Relaxed structures: I4/mcm Mo5Si3(110) on R-3m RbLaS2(10-11)

4 cells of Mo5Si3(110) on 4 of RbLaS2(10-11), with [001] along [2-31-1]; the film is strained by +4.4% and −4.9% in the plane and +0.7% along its normal. The learned potential PET-MAD placed the film on the substrate, for up to three pairs of terminations. DFT then relaxed up to 6 Å on each side of the interface, with the rest of the substrate held and the rest of the film rigid, and the same atoms of each slab alone.

The interface (20 La, 80 Mo, 20 Rb, 40 S and 48 Si atoms), relaxed in r2SCAN+rVV10:
208
Lattice="-6.4429 -7.7069 0 10.7382 -7.7069 0 0 0 46.08" pbc="T T F"
Rb -0.038 -10.45 7.11
Rb -2.185 -2.744 7.11
S -2.096 -8.156 7.986
S 2.089 -8.224 8.026
S 6.494 -8.156 7.986
S -0.058 -0.517 8.026
La -4.312 -6.811 9.006
La 4.278 -6.811 9.006
La 0.011 -6.701 9.063
La 8.602 -6.701 9.063
S -2.178 -4.888 9.835
S 6.413 -4.888 9.835
S 4.324 -12.657 9.887
S 2.177 -4.95 9.887
Rb -2.19 -10.181 10.663
Rb 2.19 -10.191 10.683
Rb 6.401 -10.181 10.663
Rb 0.042 -2.484 10.683
S -4.285 -7.721 11.647
S 4.305 -7.721 11.647
S -0.01 -7.722 11.658
S 8.58 -7.722 11.658
La 4.295 -13.655 12.573
La -2.148 -5.948 12.573
La 2.148 -5.948 12.573
La 6.443 -5.948 12.573
S 2.148 -11.948 13.551
S 6.443 -11.948 13.551
S 0 -4.242 13.551
S 4.295 -4.242 13.551
Rb 0 -9.502 14.408
Rb 4.295 -9.502 14.408
Rb 8.591 -9.502 14.408
Rb 2.148 -1.795 14.408
S 4.295 -14.763 15.266
S -2.148 -7.056 15.266
S 2.148 -7.056 15.266
S 6.443 -7.056 15.266
La 2.148 -13.057 16.244
La -4.295 -5.35 16.244
La 0 -5.35 16.244
La 4.295 -5.35 16.244
S 0 -11.35 17.222
S 4.295 -11.35 17.222
S -2.148 -3.643 17.222
S 2.148 -3.643 17.222
Rb -2.148 -8.904 18.08
Rb 2.148 -8.904 18.08
Rb 6.443 -8.904 18.08
Rb 0 -1.197 18.08
S -4.295 -6.458 18.937
S 0 -6.458 18.937
S 4.295 -6.458 18.937
S 8.591 -6.458 18.937
La 4.263 -12.451 19.943
La -2.143 -4.753 19.934
La 2.168 -4.752 19.936
La 6.467 -4.747 19.913
S 2.149 -10.902 20.989
S -2.133 -10.722 21.032
S 6.397 -10.851 21.149
S 0.023 -3.184 21.088
Rb 8.657 -8.48 21.53
Rb -4.462 -8.401 21.547
Rb 0.22 -8.356 21.593
Rb 4.036 -8.502 21.985
S 4.129 -13.859 22.435
S -2.047 -6.057 22.398
S 6.423 -6.04 22.454
S 2.271 -5.915 22.525
La 6.34 -12.573 23.593
La 4.455 -4.412 23.591
La 0.139 -4.578 23.795
La 2.131 -12.441 23.933
Rb -2.282 -8.502 24.099
Rb 6.631 -8.543 24.179
S 0.639 -10.037 24.316
S -2.294 -3.288 24.635
S 4.4 -10.828 25.25
S 2.285 -3.087 25.274
Si 2.602 -7.728 26.323
Si -1.129 -1.988 26.337
Si -0.629 -11.76 26.42
Mo 2.137 -10.393 26.426
Si -4.398 -6.12 26.367
Mo 3.727 -14.834 26.479
Mo 6.712 -11.059 26.486
Mo -0.017 -8.961 26.477
Mo -5.037 -8.71 26.493
Mo 5.112 -6.638 26.518
Mo 3.091 -5.184 26.504
Mo -1.827 -4.877 26.499
Mo 4.411 -12.316 27.237
Mo 1.226 -13.183 27.291
Mo -2.566 -10.355 27.257
Mo 4.476 -9.227 27.296
Mo 0.595 -6.496 27.294
Mo 0.677 -3.514 27.287
Mo 7.762 -8.345 27.437
Mo -2.474 -7.373 27.406
Mo -1.949 -3.037 28.637
Si 2.999 -14.193 28.744
Si 2.67 -11.252 28.691
Mo 0.113 -10.766 28.683
Mo 1.807 -8.851 28.69
Si 5.889 -7.348 28.75
Mo -5.186 -6.895 28.739
Mo -3.647 -4.964 28.691
Mo 4.992 -4.995 28.726
Si 6.2 -10.32 28.752
Si -4.228 -9.22 28.755
Si -0.754 -8.44 28.79
Mo 3.316 -6.918 28.754
Si -1.044 -5.363 28.782
Si 2.434 -4.553 28.779
Mo -0.364 -1.132 28.751
Mo 1.249 -13.094 30.046
Mo 4.406 -12.294 30.085
Mo -2.544 -10.363 30.083
Mo 4.484 -9.222 30.088
Mo 7.666 -8.421 30.065
Mo -2.508 -7.31 30.072
Mo 0.671 -6.514 30.069
Mo 0.716 -3.442 30.083
Si -0.634 -11.71 30.978
Si 2.555 -7.898 30.998
Si -4.404 -5.924 30.991
Si -1.212 -2.127 30.984
Mo 3.636 -14.84 31.124
Mo 6.862 -10.962 31.107
Mo 2.052 -10.563 31.081
Mo -0.102 -9.048 31.134
Mo -4.929 -8.611 31.134
Mo 5.279 -6.679 31.113
Mo 3.09 -5.205 31.146
Mo -1.73 -4.774 31.114
Si 2.842 -12.686 32.136
Si 4.454 -10.759 32.121
Si -2.526 -8.832 32.121
Si 6.063 -8.832 32.136
Si -0.916 -6.905 32.136
Si 7.675 -6.905 32.121
Si 0.695 -4.979 32.121
Si 2.305 -3.052 32.136
Mo 5.26 -12.902 33.155
Mo 0.421 -12.472 33.158
Mo -1.72 -10.975 33.155
Mo 8.481 -9.048 33.155
Mo 3.643 -8.619 33.158
Mo 1.502 -7.122 33.155
Mo -3.337 -6.692 33.158
Mo -0.116 -2.838 33.158
Si 0.961 -9.796 33.277
Si -6.018 -7.87 33.277
Si 4.183 -5.943 33.277
Si -2.797 -4.016 33.277
Mo 2.814 -14.221 34.158
Mo 2.869 -11.152 34.156
Mo 6.035 -10.367 34.158
Mo -4.111 -9.225 34.156
Mo -0.944 -8.441 34.158
Mo 6.09 -7.298 34.156
Mo -0.89 -5.371 34.156
Mo 2.277 -4.587 34.158
Si 1.126 -13.077 35.546
Si 4.551 -12.3 35.545
Mo 0.16 -10.755 35.535
Si -2.429 -10.373 35.545
Si 4.347 -9.223 35.546
Mo 1.76 -8.842 35.536
Si 7.773 -8.446 35.545
Si -2.632 -7.297 35.546
Mo -5.22 -6.916 35.536
Mo 3.381 -6.901 35.535
Si 0.793 -6.52 35.545
Mo -3.599 -4.974 35.535
Mo 4.982 -4.989 35.536
Si 0.589 -3.443 35.546
Mo -1.998 -3.062 35.536
Mo -0.377 -1.121 35.535
Mo 2.844 -14.232 36.951
Mo 2.84 -11.142 36.958
Mo 6.065 -10.378 36.951
Mo -4.14 -9.215 36.958
Mo -0.915 -8.451 36.951
Mo 6.061 -7.288 36.958
Mo -0.918 -5.362 36.958
Mo 2.307 -4.598 36.951
Mo 5.245 -12.91 37.898
Mo 0.442 -12.468 37.901
Mo -1.735 -10.983 37.898
Si 0.959 -9.8 37.942
Mo 8.466 -9.056 37.898
Mo 3.663 -8.615 37.901
Si -6.021 -7.873 37.942
Mo 1.487 -7.13 37.898
Mo -3.317 -6.688 37.901
Si 4.181 -5.946 37.942
Si -2.799 -4.02 37.942
Mo -0.095 -2.835 37.901
Si 2.841 -12.688 38.996
Si 4.455 -10.764 38.96
Si -2.525 -8.838 38.96
Si 6.062 -8.835 38.996
Si -0.917 -6.908 38.996
Si 7.677 -6.911 38.96
Si 0.697 -4.984 38.96
Si 2.304 -3.055 38.996

The slab of R-3m RbLaS2(10-11) alone (20 La, 20 Rb and 40 S atoms), relaxed in r2SCAN+rVV10:
80
Lattice="-6.4429 -7.7069 0 10.7382 -7.7069 0 0 0 32" pbc="T T F"
Rb -0.038 -10.45 6.859
Rb -2.185 -2.744 6.859
S -2.096 -8.156 7.735
S 6.494 -8.156 7.735
S 2.089 -8.224 7.774
S -0.058 -0.517 7.774
La -4.312 -6.811 8.754
La 4.278 -6.811 8.754
La 0.011 -6.701 8.812
La 8.602 -6.701 8.812
S 4.324 -12.657 9.636
S 2.177 -4.95 9.636
S -2.178 -4.888 9.584
S 6.413 -4.888 9.584
Rb -2.19 -10.181 10.412
Rb 2.19 -10.191 10.432
Rb 6.401 -10.181 10.412
Rb 0.042 -2.484 10.432
S -4.285 -7.721 11.395
S -0.01 -7.722 11.407
S 4.305 -7.721 11.395
S 8.58 -7.722 11.407
La 4.295 -13.655 12.321
La -2.148 -5.948 12.321
La 2.148 -5.948 12.321
La 6.443 -5.948 12.321
S 2.148 -11.948 13.3
S 6.443 -11.948 13.3
S 0 -4.242 13.3
S 4.295 -4.242 13.3
Rb 0 -9.502 14.157
Rb 4.295 -9.502 14.157
Rb 8.591 -9.502 14.157
Rb 2.148 -1.795 14.157
S 4.295 -14.763 15.015
S -2.148 -7.056 15.015
S 2.148 -7.056 15.015
S 6.443 -7.056 15.015
La 2.148 -13.057 15.993
La -4.295 -5.35 15.993
La 0 -5.35 15.993
La 4.295 -5.35 15.993
S 0 -11.35 16.971
S 4.295 -11.35 16.971
S -2.148 -3.643 16.971
S 2.148 -3.643 16.971
Rb -2.148 -8.904 17.828
Rb 2.148 -8.904 17.828
Rb 6.443 -8.904 17.828
Rb 0 -1.197 17.828
S -4.295 -6.458 18.686
S 0 -6.458 18.686
S 4.295 -6.458 18.686
S 8.591 -6.458 18.686
La 4.291 -12.463 19.656
La -2.143 -4.78 19.665
La 2.143 -4.757 19.656
La 6.448 -4.78 19.665
S -2.133 -10.714 20.576
S 2.133 -10.707 20.589
S 6.457 -10.714 20.576
S -0.014 -3 20.589
Rb -4.343 -8.229 21.571
Rb 0.049 -8.241 21.59
Rb 4.248 -8.229 21.571
Rb 8.64 -8.241 21.591
S 4.26 -13.47 22.344
S 2.112 -5.763 22.344
S -2.115 -5.845 22.43
S 6.476 -5.845 22.43
La 6.43 -11.73 23.184
La 2.163 -11.62 23.237
La 4.282 -4.023 23.183
La 0.016 -3.913 23.238
S 4.352 -10.199 24.233
S 2.205 -2.493 24.233
S -0.052 -10.254 24.266
S 8.539 -10.255 24.268
Rb -2.119 -7.979 25.17
Rb 6.471 -7.979 25.17

The strained slab of I4/mcm Mo5Si3(110) alone (80 Mo and 48 Si atoms), relaxed in r2SCAN+rVV10:
128
Lattice="-6.4429 -7.7069 0 10.7382 -7.7069 0 0 0 25.92" pbc="T T F"
Si -0.647 -11.723 6.6
Si 2.574 -7.87 6.6
Si -4.405 -5.943 6.6
Si -1.184 -2.09 6.6
Mo 3.751 -14.837 6.809
Mo 6.973 -10.983 6.809
Mo 1.934 -10.536 6.809
Mo -0.007 -9.056 6.809
Mo -5.046 -8.61 6.809
Mo 5.155 -6.683 6.809
Mo 3.215 -5.203 6.809
Mo -1.825 -4.756 6.809
Mo 1.251 -13.138 7.641
Mo 4.435 -12.235 7.641
Mo -2.545 -10.308 7.641
Mo 4.473 -9.284 7.641
Mo 7.656 -8.382 7.641
Mo -2.507 -7.358 7.641
Mo 0.676 -6.455 7.641
Mo 0.714 -3.504 7.641
Mo 0.125 -10.763 9.027
Mo 1.802 -8.83 9.027
Mo -5.177 -6.903 9.027
Mo 3.346 -6.91 9.027
Mo -3.634 -4.983 9.027
Mo 5.024 -4.976 9.027
Mo -1.956 -3.05 9.027
Mo -0.412 -1.129 9.027
Si 2.991 -14.193 9.052
Si 2.695 -11.18 9.052
Si 6.212 -10.34 9.052
Si -4.285 -9.253 9.052
Si -0.768 -8.413 9.052
Si 5.916 -7.326 9.052
Si -1.063 -5.4 9.052
Si 2.454 -4.559 9.052
Mo 1.253 -13.089 10.38
Mo 4.433 -12.284 10.38
Mo -2.547 -10.357 10.38
Mo 4.474 -9.235 10.38
Mo 7.654 -8.431 10.38
Mo -2.506 -7.309 10.38
Mo 0.675 -6.504 10.38
Mo 0.716 -3.455 10.38
Si -0.647 -11.723 11.302
Si 2.575 -7.87 11.302
Si -4.405 -5.943 11.302
Si -1.184 -2.09 11.302
Mo 3.644 -14.823 11.432
Mo 6.865 -10.97 11.432
Mo 2.042 -10.55 11.432
Mo -0.115 -9.043 11.432
Mo -4.938 -8.623 11.432
Mo 5.263 -6.696 11.432
Mo 3.107 -5.189 11.432
Mo -1.717 -4.769 11.432
Si 2.842 -12.686 12.45
Si 4.454 -10.759 12.435
Si -2.526 -8.832 12.435
Si 6.064 -8.833 12.45
Si -0.916 -6.906 12.45
Si 7.676 -6.906 12.435
Si 0.696 -4.979 12.435
Si 2.305 -3.053 12.45
Mo 5.261 -12.902 13.469
Mo 0.422 -12.473 13.473
Mo -1.719 -10.976 13.469
Mo 8.482 -9.049 13.469
Mo 3.643 -8.619 13.473
Mo 1.502 -7.122 13.469
Mo -3.336 -6.692 13.473
Mo -0.115 -2.839 13.473
Si 0.962 -9.797 13.591
Si -6.018 -7.87 13.591
Si 4.184 -5.943 13.591
Si -2.796 -4.017 13.591
Mo 2.814 -14.222 14.473
Mo 2.869 -11.152 14.47
Mo 6.036 -10.368 14.473
Mo -4.111 -9.225 14.47
Mo -0.944 -8.441 14.473
Mo 6.091 -7.298 14.47
Mo -0.889 -5.372 14.47
Mo 2.278 -4.588 14.473
Mo 0.16 -10.755 15.849
Mo 3.382 -6.902 15.849
Mo -3.598 -4.975 15.849
Mo -0.377 -1.121 15.849
Si 1.127 -13.078 15.86
Si 4.552 -12.3 15.859
Si -2.428 -10.374 15.859
Si 4.348 -9.224 15.86
Mo 1.761 -8.843 15.851
Si 7.773 -8.447 15.859
Si -2.632 -7.297 15.86
Mo -5.219 -6.916 15.851
Si 0.793 -6.52 15.859
Mo 4.982 -4.989 15.851
Si 0.59 -3.444 15.86
Mo -1.998 -3.063 15.851
Mo 2.844 -14.232 17.265
Mo 2.84 -11.142 17.272
Mo 6.066 -10.379 17.265
Mo -4.139 -9.216 17.272
Mo -0.914 -8.452 17.265
Mo 6.062 -7.289 17.272
Mo -0.918 -5.362 17.272
Mo 2.307 -4.598 17.265
Mo 5.246 -12.91 18.212
Mo 0.442 -12.469 18.215
Mo -1.734 -10.983 18.212
Mo 8.467 -9.057 18.212
Mo 3.664 -8.615 18.215
Mo 1.487 -7.13 18.212
Mo -3.316 -6.689 18.215
Mo -0.095 -2.835 18.215
Si 0.96 -9.8 18.256
Si -6.02 -7.874 18.256
Si 4.181 -5.947 18.256
Si -2.799 -4.02 18.256
Si 2.842 -12.689 19.31
Si 4.456 -10.765 19.274
Si -2.524 -8.838 19.274
Si 6.063 -8.835 19.31
Si -0.917 -6.909 19.31
Si 7.677 -6.911 19.274
Si 0.698 -4.984 19.274
Si 2.305 -3.055 19.31

The interface (20 La, 80 Mo, 20 Rb, 40 S and 48 Si atoms), relaxed in r2SCAN+rVV10:
208
Lattice="-6.4429 -7.7069 0 10.7382 -7.7069 0 0 0 46.08" pbc="T T F"
Rb -0.038 -10.45 6.858
Rb -2.185 -2.744 6.858
S -2.096 -8.156 7.734
S 6.494 -8.156 7.734
S 2.089 -8.224 7.774
S -0.058 -0.517 7.774
La -4.312 -6.811 8.754
La 4.278 -6.811 8.754
La 0.011 -6.701 8.811
La 8.602 -6.701 8.811
S 4.324 -12.657 9.636
S 2.177 -4.95 9.636
S -2.178 -4.888 9.584
S 6.413 -4.888 9.584
Rb -2.19 -10.181 10.411
Rb 2.19 -10.191 10.431
Rb 6.401 -10.181 10.411
Rb 0.042 -2.484 10.431
S -4.285 -7.721 11.395
S -0.01 -7.722 11.406
S 4.305 -7.721 11.395
S 8.58 -7.722 11.406
La 4.295 -13.655 12.321
La -2.148 -5.948 12.321
La 2.148 -5.948 12.321
La 6.443 -5.948 12.321
S 2.148 -11.948 13.299
S 6.443 -11.948 13.299
S 0 -4.242 13.299
S 4.295 -4.242 13.299
Rb 0 -9.502 14.157
Rb 4.295 -9.502 14.157
Rb 8.591 -9.502 14.157
Rb 2.148 -1.795 14.157
S 4.295 -14.763 15.014
S -2.148 -7.056 15.014
S 2.148 -7.056 15.014
S 6.443 -7.056 15.014
La 2.148 -13.057 15.992
La -4.295 -5.35 15.992
La 0 -5.35 15.992
La 4.295 -5.35 15.992
S 0 -11.35 16.971
S 4.295 -11.35 16.971
S -2.148 -3.643 16.971
S 2.148 -3.643 16.971
Rb -2.148 -8.904 17.828
Rb 2.148 -8.904 17.828
Rb 6.443 -8.904 17.828
Rb 0 -1.197 17.828
S -4.295 -6.458 18.686
S 0 -6.458 18.686
S 4.295 -6.458 18.686
S 8.591 -6.458 18.686
La -2.103 -4.751 19.647
La 4.265 -12.422 19.683
La 2.139 -4.798 19.737
La 6.424 -4.715 19.715
S 6.453 -10.679 20.624
S 0.012 -3.207 20.731
S 2.166 -10.792 20.832
S 4.257 -3.202 20.886
Rb -4.275 -8.47 21.064
Rb 8.782 -8.282 21.251
Rb -0.04 -8.432 21.489
Rb 4.192 -8.35 21.574
S -2.315 -6.146 22.175
S 2.097 -6.042 22.304
S 6.53 -5.75 22.337
S 4.268 -13.531 22.364
La 6.521 -11.974 23.168
La -0.186 -4.925 23.618
La 4.25 -4.611 23.628
La 2.188 -11.898 23.674
S -1.626 -2.482 23.74
Rb 6.72 -8.223 23.978
S -0.361 -9.983 24.246
Rb -5.037 -8.185 24.184
S 4.679 -10.486 24.668
S 1.906 -3.655 25.037
Si 3.184 -7.37 25.727
Si -1.059 -1.847 25.798
Si -0.085 -11.366 25.908
Si -3.736 -5.469 25.883
Si -0.349 -6.397 26.717
Mo 6.052 -11.057 26.805
Mo 3.806 -9.542 26.797
Mo -0.833 -9.102 26.786
Mo 2.389 -5.314 26.838
Si 2.995 -2.399 26.803
Si 3.321 -12.398 26.85
Mo 9.277 -7.306 26.91
Mo 7.23 -5.73 26.892
Mo 0.198 -3.714 26.891
Si 6.659 -8.318 26.957
Mo -2.945 -7.566 26.966
Mo 5.287 -13.69 27.711
Mo 1.58 -10.765 27.715
Mo 1.527 -7.848 27.684
Mo 4.737 -6.917 27.734
Mo 4.676 -4.049 27.719
Mo 0.934 -1.173 27.742
Mo 8.366 -9.888 27.844
Mo -2.179 -4.957 27.773
Mo 4.153 -11.256 29.127
Si -0.212 -9.706 29.129
Mo -1.122 -7.366 29.132
Mo 0.443 -5.458 29.124
Mo 2.108 -3.53 29.096
Mo 2.588 -13.185 29.192
Si 6.687 -11.726 29.161
Mo -2.765 -9.31 29.183
Mo 5.793 -9.349 29.165
Si 3.263 -8.88 29.166
Si 9.954 -7.82 29.202
Mo 7.4 -7.414 29.231
Si -3.739 -6.989 29.197
Si 2.971 -5.918 29.183
Si 6.469 -5.061 29.163
Si -0.479 -3.103 29.205
Mo 5.273 -13.571 30.513
Mo 1.494 -10.855 30.51
Mo 1.53 -7.797 30.517
Mo 4.721 -7.001 30.512
Mo -2.278 -5.077 30.533
Mo 4.77 -3.923 30.521
Mo 0.977 -1.216 30.502
Mo 8.502 -9.716 30.564
Si 3.402 -12.195 31.431
Si 6.581 -8.388 31.448
Si -0.352 -6.417 31.416
Si 2.846 -2.604 31.426
Mo 3.934 -9.538 31.548
Mo -3.045 -7.611 31.548
Mo 7.156 -5.684 31.548
Mo 0.176 -3.757 31.548
Mo 6.082 -11.038 31.551
Mo -0.898 -9.111 31.551
Mo 9.303 -7.184 31.551
Mo 2.323 -5.257 31.551
Si -0.093 -11.25 32.584
Si 1.519 -9.323 32.569
Si -5.461 -7.396 32.569
Si 3.129 -7.397 32.584
Si -3.851 -5.47 32.584
Si 4.74 -5.47 32.569
Si -2.24 -3.543 32.569
Si -0.63 -1.617 32.584
Mo 4.466 -12.963 33.607
Mo 2.325 -11.466 33.603
Mo 7.688 -9.11 33.607
Mo 5.547 -7.613 33.603
Mo 0.708 -7.183 33.607
Mo -1.433 -5.686 33.603
Mo 3.929 -3.33 33.607
Mo 1.788 -1.833 33.603
Si 5.006 -10.287 33.725
Si -1.973 -8.361 33.725
Si 8.228 -6.434 33.725
Si 1.248 -4.507 33.725
Mo 6.914 -11.642 34.614
Mo -0.066 -9.716 34.614
Mo 3.1 -8.933 34.617
Mo 10.136 -7.789 34.614
Mo -3.88 -7.007 34.617
Mo 3.156 -5.862 34.614
Mo 6.322 -5.08 34.617
Mo -0.658 -3.153 34.617
Si 5.145 -13.596 35.974
Mo 2.583 -13.2 35.99
Mo 4.206 -11.23 35.989
Si 1.646 -10.835 35.972
Si 8.366 -9.743 35.974
Mo -2.774 -9.303 35.989
Mo 5.805 -9.347 35.99
Si 1.387 -7.816 35.974
Mo -1.175 -7.42 35.99
Mo 7.428 -7.377 35.989
Si 4.868 -6.982 35.972
Mo 0.448 -5.45 35.989
Si -2.112 -5.055 35.972
Si 4.608 -3.963 35.974
Mo 2.047 -3.566 35.99
Si 1.109 -1.202 35.972
Mo 6.837 -11.757 37.415
Mo -0.142 -9.83 37.415
Mo 3.18 -8.815 37.418
Mo 10.059 -7.904 37.415
Mo -3.8 -6.888 37.418
Mo 3.079 -5.977 37.415
Mo 6.401 -4.962 37.418
Mo -0.579 -3.035 37.418
Mo 4.436 -12.985 38.273
Mo 2.355 -11.444 38.27
Mo 7.657 -9.132 38.273
Mo 5.576 -7.59 38.27
Mo 0.678 -7.205 38.273
Mo -1.403 -5.663 38.27
Mo 3.899 -3.352 38.273
Mo 1.818 -1.81 38.27
Si 5.005 -10.293 38.373
Si -1.975 -8.367 38.373
Si 8.226 -6.44 38.373
Si 1.246 -4.513 38.373
Si 1.516 -9.324 39.255
Si -5.464 -7.397 39.255
Si 4.737 -5.471 39.255
Si -2.243 -3.544 39.255

The strained slab of I4/mcm Mo5Si3(110) alone (80 Mo and 48 Si atoms), relaxed in r2SCAN+rVV10:
128
Lattice="-6.4429 -7.7069 0 10.7382 -7.7069 0 0 0 26.88" pbc="T T F"
Si -0.101 -11.22 6.739
Si 3.121 -7.366 6.739
Si -3.859 -5.439 6.739
Si -0.638 -1.586 6.739
Si 3.389 -12.183 7.603
Si 6.611 -8.329 7.603
Si -0.369 -6.402 7.603
Si 2.852 -2.549 7.603
Mo 6.099 -11.024 7.774
Mo 3.903 -9.488 7.774
Mo -0.881 -9.097 7.774
Mo -3.077 -7.561 7.774
Mo 9.32 -7.17 7.774
Mo 7.125 -5.635 7.774
Mo 2.34 -5.244 7.774
Mo 0.145 -3.708 7.774
Mo 5.226 -13.661 8.6
Mo 1.552 -10.705 8.601
Mo 8.448 -9.807 8.6
Mo 1.468 -7.88 8.6
Mo 4.773 -6.852 8.601
Mo -2.206 -4.925 8.601
Mo 4.689 -4.027 8.6
Mo 1.015 -1.072 8.601
Mo 2.617 -13.142 10.006
Si 6.717 -11.666 10.046
Mo 4.162 -11.223 10.006
Si -0.263 -9.74 10.046
Mo -2.818 -9.296 10.006
Mo 5.838 -9.289 10.006
Si 3.283 -8.845 10.046
Si 9.938 -7.813 10.046
Mo -1.141 -7.362 10.006
Mo 7.383 -7.37 10.006
Si -3.697 -6.919 10.046
Si 2.959 -5.886 10.046
Mo 0.404 -5.443 10.006
Si 6.504 -4.992 10.046
Mo 2.08 -3.509 10.006
Si -0.476 -3.066 10.046
Mo 5.288 -13.543 11.384
Mo 1.491 -10.823 11.384
Mo 8.509 -9.689 11.384
Mo 1.529 -7.763 11.384
Mo 4.712 -6.97 11.384
Mo -2.268 -5.043 11.384
Mo 4.751 -3.909 11.384
Mo 0.954 -1.19 11.384
Si 3.39 -12.183 12.287
Si 6.611 -8.33 12.287
Si -0.369 -6.403 12.287
Si 2.853 -2.549 12.287
Mo 6.074 -11.007 12.409
Mo 3.927 -9.507 12.407
Mo -0.906 -9.08 12.409
Mo -3.053 -7.58 12.407
Mo 9.295 -7.153 12.409
Mo 7.148 -5.653 12.407
Mo 2.315 -5.226 12.409
Mo 0.168 -3.726 12.407
Si -0.101 -11.219 13.443
Si 1.511 -9.292 13.428
Si -5.469 -7.365 13.428
Si 3.121 -7.366 13.443
Si -3.859 -5.439 13.443
Si 4.732 -5.439 13.428
Si -2.248 -3.512 13.428
Si -0.638 -1.585 13.443
Mo 4.458 -12.932 14.466
Mo 2.317 -11.435 14.462
Mo 7.68 -9.079 14.466
Mo 5.539 -7.582 14.462
Mo 0.7 -7.152 14.466
Mo -1.441 -5.655 14.462
Mo 3.921 -3.299 14.466
Mo 1.78 -1.802 14.462
Si 4.998 -10.257 14.584
Si -1.981 -8.33 14.584
Si 8.22 -6.403 14.584
Si 1.24 -4.476 14.584
Mo 6.906 -11.611 15.473
Mo -0.074 -9.685 15.473
Mo 3.092 -8.902 15.476
Mo 10.127 -7.758 15.473
Mo -3.888 -6.976 15.476
Mo 3.148 -5.831 15.473
Mo 6.314 -5.049 15.476
Mo -0.666 -3.122 15.476
Si 5.137 -13.565 16.832
Mo 2.576 -13.169 16.849
Mo 4.198 -11.199 16.848
Si 1.638 -10.804 16.831
Si 8.358 -9.712 16.832
Mo -2.782 -9.272 16.848
Mo 5.797 -9.316 16.849
Si 1.379 -7.785 16.832
Mo -1.183 -7.389 16.849
Mo 7.42 -7.346 16.848
Si 4.86 -6.951 16.831
Mo 0.44 -5.419 16.848
Si -2.12 -5.024 16.831
Si 4.6 -3.932 16.832
Mo 2.039 -3.535 16.849
Si 1.101 -1.171 16.831
Mo 6.829 -11.726 18.274
Mo -0.15 -9.799 18.274
Mo 3.172 -8.784 18.276
Mo 10.051 -7.873 18.274
Mo -3.808 -6.857 18.276
Mo 3.071 -5.946 18.274
Mo 6.393 -4.931 18.276
Mo -0.587 -3.004 18.276
Mo 4.428 -12.954 19.131
Mo 2.347 -11.412 19.129
Mo 7.65 -9.101 19.131
Mo 5.568 -7.559 19.129
Mo 0.67 -7.174 19.131
Mo -1.411 -5.632 19.129
Mo 3.891 -3.321 19.131
Mo 1.81 -1.779 19.129
Si 4.997 -10.262 19.232
Si -1.983 -8.335 19.232
Si 8.218 -6.409 19.232
Si 1.238 -4.482 19.232
Si 1.508 -9.293 20.114
Si -5.472 -7.366 20.114
Si 4.729 -5.44 20.114
Si -2.251 -3.513 20.114
